Relaxed structures: Ag(001) on Al-ended Ta2AlC(0001) (211 MAX structure)

The metal film is strained to fit the substrate, and the learned potential PET-MAD placed it. DFT then relaxed the substrate's upper half and the film's two nearest planes, with the rest of the film rigid.

The substrate's slab alone (24 Al, 24 C and 48 Ta atoms), relaxed in r2SCAN+rVV10:
96
Lattice="-4.603 7.9726 0 -7.6717 -7.9726 0 0 0 31.0002" pbc="T T F"
Ta -7.669 -6.2 5.5
Ta -9.203 -3.542 5.5
Ta -6.135 -3.542 5.5
Ta -10.738 -0.885 5.5
Ta -7.669 -0.885 5.5
Ta -4.6 -0.885 5.5
Ta -1.532 -0.885 5.5
Ta -9.203 1.773 5.5
Ta -6.135 1.773 5.5
Ta -3.066 1.773 5.5
Ta -7.669 4.43 5.5
Ta -4.6 4.43 5.5
C -9.204 -5.314 6.7
C -6.135 -5.314 6.7
C -10.738 -2.657 6.7
C -7.67 -2.657 6.7
C -4.601 -2.657 6.7
C -12.273 0.001 6.7
C -9.204 0.001 6.7
C -6.135 0.001 6.7
C -3.067 0.001 6.7
C -7.67 2.658 6.7
C -4.601 2.658 6.7
C -6.135 5.316 6.7
Ta -7.67 -4.429 7.965
Ta -4.601 -4.429 7.965
Ta -9.204 -1.771 7.965
Ta -6.135 -1.771 7.965
Ta -3.067 -1.771 7.965
Ta -10.738 0.886 7.965
Ta -7.67 0.886 7.965
Ta -4.601 0.886 7.965
Ta -1.532 0.886 7.965
Ta -6.135 3.544 7.965
Ta -3.067 3.544 7.965
Ta -4.601 6.201 7.965
Al -7.672 -6.201 10.207
Al -9.206 -3.543 10.207
Al -6.137 -3.543 10.207
Al -10.74 -0.886 10.207
Al -7.672 -0.886 10.207
Al -4.603 -0.886 10.207
Al -1.534 -0.886 10.207
Al -9.206 1.772 10.207
Al -6.137 1.772 10.207
Al -3.069 1.772 10.207
Al -7.672 4.429 10.207
Al -4.603 4.429 10.207
Ta -7.671 -4.434 12.427
Ta -4.603 -4.433 12.434
Ta -9.207 -1.773 12.42
Ta -6.137 -1.775 12.423
Ta -3.071 -1.776 12.426
Ta -10.74 0.888 12.424
Ta -7.672 0.889 12.428
Ta -4.605 0.886 12.426
Ta -1.537 0.885 12.422
Ta -6.141 3.539 12.433
Ta -3.072 3.538 12.427
Ta -4.607 6.197 12.422
C -7.67 -7.969 13.679
C -9.204 -5.315 13.687
C -6.134 -5.313 13.696
C -10.738 -2.658 13.676
C -7.669 -2.659 13.677
C -4.601 -2.661 13.69
C -9.204 0.008 13.68
C -6.135 0.007 13.684
C -3.067 0.005 13.683
C -7.671 2.659 13.704
C -4.602 2.66 13.696
C -6.136 5.313 13.688
Ta -7.668 -6.199 14.943
Ta -9.201 -3.536 14.93
Ta -6.137 -3.535 14.949
Ta -10.734 -0.883 14.92
Ta -7.669 -0.884 14.92
Ta -4.6 -0.882 14.927
Ta -1.529 -0.881 14.928
Ta -3.063 1.776 14.948
Ta -4.593 4.441 14.946
Ta -9.203 1.773 14.96
Ta -6.131 1.776 14.959
Ta -7.666 4.437 14.957
Al -9.203 -1.755 17.135
Al -6.147 -1.721 17.148
Al -7.707 -4.44 17.161
Al -4.651 -4.401 17.163
Al -3.065 -1.723 17.158
Al -10.769 0.833 17.169
Al -7.661 0.831 17.165
Al -4.579 0.847 17.168
Al -1.531 0.853 17.17
Al -6.104 3.561 17.167
Al -3.041 3.552 17.165
Al -4.59 6.259 17.154

The substrate's slab alone (24 Al, 24 C and 48 Ta atoms), relaxed in r2SCAN+rVV10:
96
Lattice="-4.603 7.9726 0 -7.6717 -7.9726 0 0 0 31.0002" pbc="T T F"
Ta -7.669 -6.2 5.5
Ta -9.203 -3.542 5.5
Ta -6.135 -3.542 5.5
Ta -10.738 -0.885 5.5
Ta -7.669 -0.885 5.5
Ta -4.6 -0.885 5.5
Ta -1.532 -0.885 5.5
Ta -9.203 1.773 5.5
Ta -6.135 1.773 5.5
Ta -3.066 1.773 5.5
Ta -7.669 4.43 5.5
Ta -4.6 4.43 5.5
C -9.204 -5.314 6.7
C -6.135 -5.314 6.7
C -10.738 -2.657 6.7
C -7.67 -2.657 6.7
C -4.601 -2.657 6.7
C -12.273 0.001 6.7
C -9.204 0.001 6.7
C -6.135 0.001 6.7
C -3.067 0.001 6.7
C -7.67 2.658 6.7
C -4.601 2.658 6.7
C -6.135 5.316 6.7
Ta -7.67 -4.429 7.965
Ta -4.601 -4.429 7.965
Ta -9.204 -1.771 7.965
Ta -6.135 -1.771 7.965
Ta -3.067 -1.771 7.965
Ta -10.738 0.886 7.965
Ta -7.67 0.886 7.965
Ta -4.601 0.886 7.965
Ta -1.532 0.886 7.965
Ta -6.135 3.544 7.965
Ta -3.067 3.544 7.965
Ta -4.601 6.201 7.965
Al -7.672 -6.201 10.207
Al -9.206 -3.543 10.207
Al -6.137 -3.543 10.207
Al -10.74 -0.886 10.207
Al -7.672 -0.886 10.207
Al -4.603 -0.886 10.207
Al -1.534 -0.886 10.207
Al -9.206 1.772 10.207
Al -6.137 1.772 10.207
Al -3.069 1.772 10.207
Al -7.672 4.429 10.207
Al -4.603 4.429 10.207
Ta -7.672 -4.429 12.427
Ta -4.603 -4.429 12.427
Ta -9.206 -1.772 12.427
Ta -6.137 -1.772 12.427
Ta -3.069 -1.772 12.427
Ta -10.74 0.886 12.427
Ta -7.672 0.886 12.427
Ta -4.603 0.886 12.427
Ta -1.534 0.886 12.427
Ta -6.137 3.543 12.427
Ta -3.069 3.543 12.427
Ta -4.603 6.201 12.427
C -6.14 -5.317 13.688
C -7.675 -2.659 13.688
C -4.606 -2.659 13.688
C -9.209 -0.002 13.688
C -6.14 -0.002 13.688
C -3.072 -0.002 13.688
C -0.003 -0.002 13.688
C -7.675 2.656 13.688
C -4.606 2.656 13.688
C -1.537 2.656 13.688
C -6.14 5.314 13.688
C -3.072 5.314 13.688
Ta -7.677 -6.204 14.944
Ta -9.212 -3.547 14.944
Ta -6.143 -3.547 14.944
Ta -10.746 -0.889 14.944
Ta -7.677 -0.889 14.944
Ta -4.609 -0.889 14.944
Ta -1.54 -0.889 14.944
Ta -9.212 1.768 14.944
Ta -6.143 1.768 14.944
Ta -3.074 1.769 14.944
Ta -7.677 4.426 14.944
Ta -4.609 4.426 14.944
Al -7.674 -4.431 17.164
Al -4.606 -4.431 17.164
Al -9.209 -1.773 17.164
Al -6.14 -1.773 17.164
Al -3.071 -1.773 17.164
Al -10.743 0.884 17.164
Al -7.674 0.885 17.164
Al -4.606 0.884 17.164
Al -1.537 0.884 17.164
Al -6.14 3.542 17.164
Al -3.071 3.542 17.164
Al -4.606 6.2 17.164

The strained film alone (44 Ag atoms), relaxed in r2SCAN+rVV10:
44
Lattice="-4.603 7.9726 0 -7.6717 -7.9726 0 0 0 31.0002" pbc="T T F"
Ag -8.683 -4.528 19.681
Ag -5.754 -3.803 19.681
Ag -9.241 -1.629 19.681
Ag -6.312 -0.904 19.681
Ag -3.383 -0.179 19.681
Ag -0.453 0.546 19.681
Ag -9.799 1.271 19.681
Ag -6.87 1.995 19.681
Ag -3.941 2.72 19.681
Ag -7.428 4.895 19.681
Ag -4.498 5.619 19.681
Ag -6.939 -5.614 21.583
Ag -7.497 -2.715 21.583
Ag -4.568 -1.99 21.583
Ag -1.638 -1.266 21.583
Ag -10.984 -0.541 21.583
Ag -8.055 0.184 21.583
Ag -5.126 0.909 21.583
Ag -2.196 1.634 21.583
Ag -8.613 3.083 21.583
Ag -5.683 3.808 21.583
Ag -2.754 4.533 21.583
Ag -8.68 -4.524 23.534
Ag -5.75 -3.799 23.534
Ag -9.238 -1.625 23.534
Ag -6.308 -0.9 23.534
Ag -3.379 -0.175 23.534
Ag -0.45 0.549 23.534
Ag -9.795 1.274 23.534
Ag -6.866 1.999 23.534
Ag -3.937 2.724 23.534
Ag -7.424 4.898 23.534
Ag -4.495 5.623 23.534
Ag -6.936 -5.611 25.572
Ag -7.494 -2.712 25.572
Ag -4.565 -1.987 25.572
Ag -1.636 -1.263 25.572
Ag -10.981 -0.538 25.572
Ag -8.052 0.187 25.572
Ag -5.123 0.912 25.572
Ag -2.194 1.636 25.572
Ag -8.61 3.086 25.572
Ag -5.681 3.811 25.572
Ag -2.752 4.536 25.572
